Relaxed structures from a DFT study of benzotriazole adsorbed on bare Cu(111)

They can include metastable forms and reference structures, such as a clean host or a free molecule. Learned potentials proposed many of the starting structures, and made any amorphous part.

A slab (C6Cu64H5N3), relaxed in r2SCAN+rVV10 with the first 32 atoms held:
78
Lattice="10.07 0 0 -5.035 8.7209 0 0 0 27" pbc="T T F"
Cu 0 1.454 5
Cu 2.518 1.454 5
Cu 5.035 1.454 5
Cu 7.553 1.454 5
Cu -1.259 3.634 5
Cu 1.259 3.634 5
Cu 3.776 3.634 5
Cu 6.294 3.634 5
Cu -2.518 5.814 5
Cu 0 5.814 5
Cu 2.518 5.814 5
Cu 5.035 5.814 5
Cu -3.776 7.994 5
Cu -1.259 7.994 5
Cu 1.259 7.994 5
Cu 3.776 7.994 5
Cu 1.259 0.727 7.056
Cu 3.776 0.727 7.056
Cu 6.294 0.727 7.056
Cu 8.811 0.727 7.056
Cu 0 2.907 7.056
Cu 2.518 2.907 7.056
Cu 5.035 2.907 7.056
Cu 7.553 2.907 7.056
Cu -1.259 5.087 7.056
Cu 1.259 5.087 7.056
Cu 3.776 5.087 7.056
Cu 6.294 5.087 7.056
Cu -2.518 7.267 7.056
Cu 0 7.267 7.056
Cu 2.518 7.267 7.056
Cu 5.035 7.267 7.056
Cu 2.463 0.015 9.101
Cu 5.01 0.026 9.073
Cu 7.519 0.025 9.089
Cu 10.043 0.013 9.12
Cu 1.218 2.201 9.088
Cu 3.744 2.201 9.091
Cu 6.261 2.202 9.092
Cu 8.772 2.199 9.086
Cu -0.036 4.376 9.093
Cu 2.48 4.38 9.1
Cu 4.998 4.377 9.092
Cu 7.512 4.399 9.128
Cu -1.309 6.548 9.107
Cu 1.224 6.564 9.091
Cu 3.738 6.564 9.088
Cu 6.266 6.565 9.144
Cu -1.261 8.049 11.041
Cu -0.055 1.5 11.129
Cu 2.474 1.503 11.103
Cu 4.99 1.48 11.132
Cu 7.505 1.478 11.13
Cu -1.294 3.64 11.123
Cu 6.231 3.637 11.122
Cu 1.215 3.654 11.139
Cu 3.721 3.652 11.14
Cu -0.019 5.829 11.105
Cu 2.465 5.837 11.136
Cu 4.944 5.814 11.096
Cu 1.217 8.022 11.128
Cu 3.704 8.018 11.119
Cu -2.554 5.798 11.239
Cu -3.848 8.054 11.213
N -2.607 6.512 13.184
N -3.338 7.609 13.177
H -0.383 4.883 13.891
H 1.901 0.722 14.002
C -1.548 6.7 14.035
N -2.794 8.491 14.039
C -0.46 5.874 14.324
C -1.644 7.998 14.57
C 0.516 6.402 15.145
H 1.394 5.812 15.373
C -0.661 8.53 15.402
C 0.417 7.707 15.669
H 4.315 0.818 15.789
H 1.223 8.08 16.289

A slab (C6Cu64H5N3), relaxed in r2SCAN+rVV10 with the first 32 atoms held:
78
Lattice="10.07 0 0 -5.035 8.7209 0 0 0 27" pbc="T T F"
Cu 0 1.454 5
Cu 2.518 1.454 5
Cu 5.035 1.454 5
Cu 7.553 1.454 5
Cu -1.259 3.634 5
Cu 1.259 3.634 5
Cu 3.776 3.634 5
Cu 6.294 3.634 5
Cu -2.518 5.814 5
Cu 0 5.814 5
Cu 2.518 5.814 5
Cu 5.035 5.814 5
Cu -3.776 7.994 5
Cu -1.259 7.994 5
Cu 1.259 7.994 5
Cu 3.776 7.994 5
Cu 1.259 0.727 7.056
Cu 3.776 0.727 7.056
Cu 6.294 0.727 7.056
Cu 8.811 0.727 7.056
Cu 0 2.907 7.056
Cu 2.518 2.907 7.056
Cu 5.035 2.907 7.056
Cu 7.553 2.907 7.056
Cu -1.259 5.087 7.056
Cu 1.259 5.087 7.056
Cu 3.776 5.087 7.056
Cu 6.294 5.087 7.056
Cu -2.518 7.267 7.056
Cu 0 7.267 7.056
Cu 2.518 7.267 7.056
Cu 5.035 7.267 7.056
Cu 2.501 0.017 9.109
Cu 4.984 0.011 9.13
Cu 7.512 0.024 9.092
Cu 10.022 0.028 9.071
Cu 1.22 2.2 9.09
Cu 3.743 2.204 9.097
Cu 6.26 2.199 9.089
Cu 8.77 2.202 9.089
Cu -0.037 4.378 9.089
Cu 2.482 4.382 9.099
Cu 4.999 4.377 9.092
Cu 7.517 4.395 9.121
Cu 6.271 6.549 9.103
Cu -1.304 6.569 9.143
Cu 1.227 6.564 9.091
Cu 3.74 6.566 9.087
Cu -3.871 8.048 11.039
Cu -0.053 1.484 11.124
Cu 2.467 1.51 11.108
Cu 4.999 1.499 11.123
Cu 7.508 1.48 11.132
Cu -1.291 3.639 11.12
Cu 6.235 3.645 11.129
Cu 1.22 3.657 11.133
Cu 3.731 3.668 11.141
Cu 0.001 5.816 11.096
Cu 2.483 5.84 11.139
Cu 4.967 5.833 11.105
Cu 1.239 8.019 11.125
Cu 3.727 8.023 11.13
Cu -2.576 5.802 11.213
Cu -1.277 8.049 11.243
N -2.447 6.454 13.184
N -1.881 7.644 13.189
H 3.398 1.676 13.881
H 5.922 5.7 13.976
N -3.502 6.478 14.024
C -2.604 8.466 14.016
C 2.575 1.106 14.297
C -3.681 7.724 14.535
C 1.599 1.681 15.085
H 1.648 2.741 15.301
C -4.665 8.304 15.334
C 0.516 0.934 15.588
H 4.56 7.739 15.704
H -0.237 1.439 16.181

A slab (C6Cu64H5N3), relaxed in r2SCAN+rVV10 with the first 32 atoms held:
78
Lattice="10.07 0 0 -5.035 8.7209 0 0 0 27" pbc="T T F"
Cu 0 1.454 5
Cu 2.518 1.454 5
Cu 5.035 1.454 5
Cu 7.553 1.454 5
Cu -1.259 3.634 5
Cu 1.259 3.634 5
Cu 3.776 3.634 5
Cu 6.294 3.634 5
Cu -2.518 5.814 5
Cu 0 5.814 5
Cu 2.518 5.814 5
Cu 5.035 5.814 5
Cu -3.776 7.994 5
Cu -1.259 7.994 5
Cu 1.259 7.994 5
Cu 3.776 7.994 5
Cu 1.259 0.727 7.056
Cu 3.776 0.727 7.056
Cu 6.294 0.727 7.056
Cu 8.811 0.727 7.056
Cu 0 2.907 7.056
Cu 2.518 2.907 7.056
Cu 5.035 2.907 7.056
Cu 7.553 2.907 7.056
Cu -1.259 5.087 7.056
Cu 1.259 5.087 7.056
Cu 3.776 5.087 7.056
Cu 6.294 5.087 7.056
Cu -2.518 7.267 7.056
Cu 0 7.267 7.056
Cu 2.518 7.267 7.056
Cu 5.035 7.267 7.056
Cu 2.477 0.021 9.083
Cu 4.99 0.025 9.073
Cu 7.528 0.025 9.078
Cu 10.041 0.02 9.088
Cu 1.225 2.197 9.085
Cu 3.737 2.201 9.092
Cu 6.257 2.203 9.099
Cu 8.779 2.201 9.095
Cu -0.036 4.395 9.12
Cu 2.481 4.396 9.123
Cu 5 4.381 9.095
Cu 7.516 4.383 9.098
Cu 1.224 6.546 9.131
Cu -1.281 6.553 9.117
Cu 3.723 6.553 9.125
Cu 6.258 6.563 9.086
Cu 1.213 8.084 11.038
Cu -0.042 1.476 11.13
Cu 2.475 1.473 11.134
Cu 4.985 1.486 11.138
Cu 7.508 1.49 11.133
Cu -1.322 3.642 11.122
Cu 1.215 3.617 11.097
Cu 3.749 3.64 11.124
Cu 6.248 3.659 11.139
Cu -2.584 5.842 11.132
Cu 5.013 5.838 11.122
Cu -3.815 8.021 11.132
Cu -1.317 8.042 11.102
Cu 3.748 8.045 11.103
Cu -0.088 5.828 11.218
Cu 2.511 5.83 11.24
N 0.554 6.073 13.19
N 1.869 6.159 13.189
H 4.394 7.292 13.864
N 0.064 7.013 14.022
H -0.931 7.195 13.98
C 2.237 7.196 14.009
C 3.497 7.735 14.281
C 1.067 7.778 14.528
C 8.562 0.15 15.064
C 6.132 0.203 15.322
H 9.512 0.624 15.275
C 7.383 0.734 15.569
H 5.229 0.669 15.692
H 7.46 1.64 16.157

A slab (C6Cu64H5N3), relaxed in r2SCAN+rVV10 with the first 32 atoms held:
78
Lattice="10.07 0 0 -5.035 8.7209 0 0 0 27" pbc="T T F"
Cu 0 1.454 5
Cu 2.518 1.454 5
Cu 5.035 1.454 5
Cu 7.553 1.454 5
Cu -1.259 3.634 5
Cu 1.259 3.634 5
Cu 3.776 3.634 5
Cu 6.294 3.634 5
Cu -2.518 5.814 5
Cu 0 5.814 5
Cu 2.518 5.814 5
Cu 5.035 5.814 5
Cu -3.776 7.994 5
Cu -1.259 7.994 5
Cu 1.259 7.994 5
Cu 3.776 7.994 5
Cu 1.259 0.727 7.056
Cu 3.776 0.727 7.056
Cu 6.294 0.727 7.056
Cu 8.811 0.727 7.056
Cu 0 2.907 7.056
Cu 2.518 2.907 7.056
Cu 5.035 2.907 7.056
Cu 7.553 2.907 7.056
Cu -1.259 5.087 7.056
Cu 1.259 5.087 7.056
Cu 3.776 5.087 7.056
Cu 6.294 5.087 7.056
Cu -2.518 7.267 7.056
Cu 0 7.267 7.056
Cu 2.518 7.267 7.056
Cu 5.035 7.267 7.056
Cu 2.481 0.015 9.091
Cu 4.998 0.019 9.099
Cu 7.515 0.017 9.096
Cu 10.034 0.038 9.129
Cu 1.212 2.205 9.143
Cu 3.742 2.203 9.089
Cu 6.257 2.204 9.09
Cu 8.789 2.186 9.108
Cu -0.019 4.375 9.103
Cu 2.469 4.374 9.123
Cu 4.994 4.385 9.09
Cu 7.503 4.388 9.07
Cu -1.299 6.559 9.087
Cu 1.226 6.563 9.092
Cu 3.743 6.559 9.089
Cu 6.252 6.563 9.092
Cu -1.354 3.688 11.038
Cu 2.516 1.451 11.096
Cu 4.995 1.475 11.133
Cu 7.479 1.468 11.108
Cu 3.754 3.658 11.12
Cu 6.241 3.664 11.124
Cu -2.567 5.842 11.13
Cu 4.989 5.838 11.132
Cu -0.051 5.863 11.105
Cu 2.477 5.858 11.129
Cu -3.807 7.997 11.124
Cu -1.298 8.01 11.138
Cu 1.206 8.016 11.14
Cu 3.719 8.001 11.122
Cu -0.055 1.439 11.239
Cu 1.237 3.69 11.216
N -0.008 2.15 13.187
N 0.718 3.25 13.187
H 7.83 0.515 13.86
C -1.092 2.343 14.005
N 0.145 4.141 14.022
H 0.477 5.095 13.978
C 7.886 1.515 14.276
C -1.02 3.649 14.524
C 6.881 2.052 15.054
H 5.999 1.46 15.263
C -2.032 4.19 15.313
C 6.955 3.366 15.558
H -1.992 5.206 15.684
H 6.128 3.747 16.143

A slab (C6Cu64H5N3), relaxed in rev-vdW-DF2 with the first 32 atoms held:
78
Lattice="10.204 0 0 -5.102 8.8369 0 0 0 27.3591" pbc="T T F"
Cu 0 1.473 5.066
Cu 2.551 1.473 5.066
Cu 5.102 1.473 5.066
Cu 7.653 1.473 5.066
Cu -1.276 3.682 5.066
Cu 1.276 3.682 5.066
Cu 3.826 3.682 5.066
Cu 6.378 3.682 5.066
Cu -2.551 5.891 5.066
Cu 0 5.891 5.066
Cu 2.551 5.891 5.066
Cu 5.102 5.891 5.066
Cu -3.826 8.1 5.066
Cu -1.276 8.1 5.066
Cu 1.276 8.1 5.066
Cu 3.826 8.1 5.066
Cu 1.276 0.737 7.15
Cu 3.826 0.737 7.15
Cu 6.378 0.737 7.15
Cu 8.928 0.737 7.15
Cu 0 2.946 7.15
Cu 2.551 2.946 7.15
Cu 5.102 2.946 7.15
Cu 7.653 2.946 7.15
Cu -1.276 5.155 7.15
Cu 1.276 5.155 7.15
Cu 3.826 5.155 7.15
Cu 6.378 5.155 7.15
Cu -2.551 7.364 7.15
Cu 0 7.364 7.15
Cu 2.552 7.364 7.15
Cu 5.102 7.364 7.15
Cu 2.499 0.013 9.221
Cu 5.081 0.025 9.19
Cu 7.622 0.023 9.208
Cu 10.182 0.01 9.241
Cu 1.238 2.229 9.208
Cu 3.797 2.229 9.209
Cu 6.348 2.228 9.21
Cu 8.893 2.225 9.204
Cu -0.033 4.432 9.21
Cu 2.516 4.437 9.219
Cu 5.069 4.432 9.209
Cu 7.615 4.455 9.246
Cu -1.324 6.633 9.225
Cu 1.245 6.649 9.207
Cu 3.792 6.649 9.206
Cu 6.354 6.651 9.264
Cu -0.013 5.904 11.25
Cu 5.015 5.887 11.238
Cu -1.27 8.153 11.185
Cu -0.05 1.517 11.279
Cu 2.514 1.521 11.253
Cu 5.064 1.496 11.28
Cu 7.611 1.493 11.279
Cu -1.304 3.682 11.27
Cu 1.236 3.702 11.289
Cu 3.777 3.698 11.287
Cu 6.32 3.679 11.268
Cu 2.502 5.912 11.286
Cu 1.238 8.124 11.278
Cu 3.76 8.122 11.267
Cu -2.578 5.863 11.382
Cu -3.89 8.163 11.362
N -2.668 6.558 13.344
N -3.366 7.683 13.327
H 1.929 0.652 14.247
H -0.553 4.817 14.153
C -1.668 6.676 14.281
N -2.854 8.519 14.261
C -0.634 5.796 14.628
C -1.764 7.96 14.864
C 0.284 6.251 15.56
H 1.121 5.611 15.842
C -0.838 8.419 15.807
C 0.184 7.539 16.136
H 4.204 0.581 16.238
H 0.944 7.855 16.851

A slab (C6Cu64H5N3), relaxed in vdW-DF2 with the first 32 atoms held:
78
Lattice="10.6168 0 0 -5.3084 9.1944 0 0 0 28.4661" pbc="T T F"
Cu 0 1.533 5.271
Cu 2.655 1.533 5.271
Cu 5.308 1.533 5.271
Cu 7.963 1.533 5.271
Cu -1.327 3.831 5.271
Cu 1.327 3.831 5.271
Cu 3.981 3.831 5.271
Cu 6.636 3.831 5.271
Cu -2.655 6.13 5.271
Cu 0 6.13 5.271
Cu 2.655 6.13 5.271
Cu 5.308 6.13 5.271
Cu -3.981 8.428 5.271
Cu -1.327 8.428 5.271
Cu 1.327 8.428 5.271
Cu 3.981 8.428 5.271
Cu 1.327 0.766 7.439
Cu 3.981 0.766 7.439
Cu 6.636 0.766 7.439
Cu 9.289 0.766 7.439
Cu 0 3.065 7.439
Cu 2.655 3.065 7.439
Cu 5.308 3.065 7.439
Cu 7.963 3.065 7.439
Cu -1.327 5.363 7.439
Cu 1.327 5.363 7.439
Cu 3.981 5.363 7.439
Cu 6.636 5.363 7.439
Cu -2.655 7.662 7.439
Cu 0 7.662 7.439
Cu 2.655 7.662 7.439
Cu 5.308 7.662 7.439
Cu 2.627 0.016 9.582
Cu 5.286 0.016 9.584
Cu 7.941 0.015 9.589
Cu 10.593 0.015 9.586
Cu 1.304 2.309 9.587
Cu 3.956 2.312 9.588
Cu 6.611 2.313 9.59
Cu 9.266 2.312 9.593
Cu -0.025 4.605 9.586
Cu 2.632 4.61 9.587
Cu 5.285 4.611 9.59
Cu 7.938 4.609 9.596
Cu -1.356 6.908 9.582
Cu 1.308 6.911 9.585
Cu 3.959 6.91 9.588
Cu 6.609 6.91 9.588
Cu -0.022 1.544 11.75
Cu 5.28 1.547 11.745
Cu 7.938 1.547 11.744
Cu 1.307 3.839 11.735
Cu 3.957 3.842 11.747
Cu 6.605 3.842 11.746
Cu -2.688 6.145 11.741
Cu -0.023 6.143 11.703
Cu 2.634 6.142 11.74
Cu 5.281 6.144 11.747
Cu -4.007 8.446 11.745
Cu -1.357 8.446 11.721
Cu 1.302 8.447 11.736
Cu 3.96 8.444 11.742
Cu 2.63 1.543 11.752
Cu -1.351 3.842 11.753
N -1.23 5.217 15.09
N -2.235 6.05 15.053
H -2.37 8.121 15.064
H 1.532 4.456 15.219
C 1.29 5.511 15.247
C -0.048 5.943 15.197
N -1.734 7.341 15.153
C -0.365 7.324 15.229
H 5.695 0.177 15.313
H 3.319 6.2 15.349
C 2.276 6.49 15.319
C 1.947 7.872 15.344
C 0.628 8.317 15.301
H 2.747 8.6 15.389
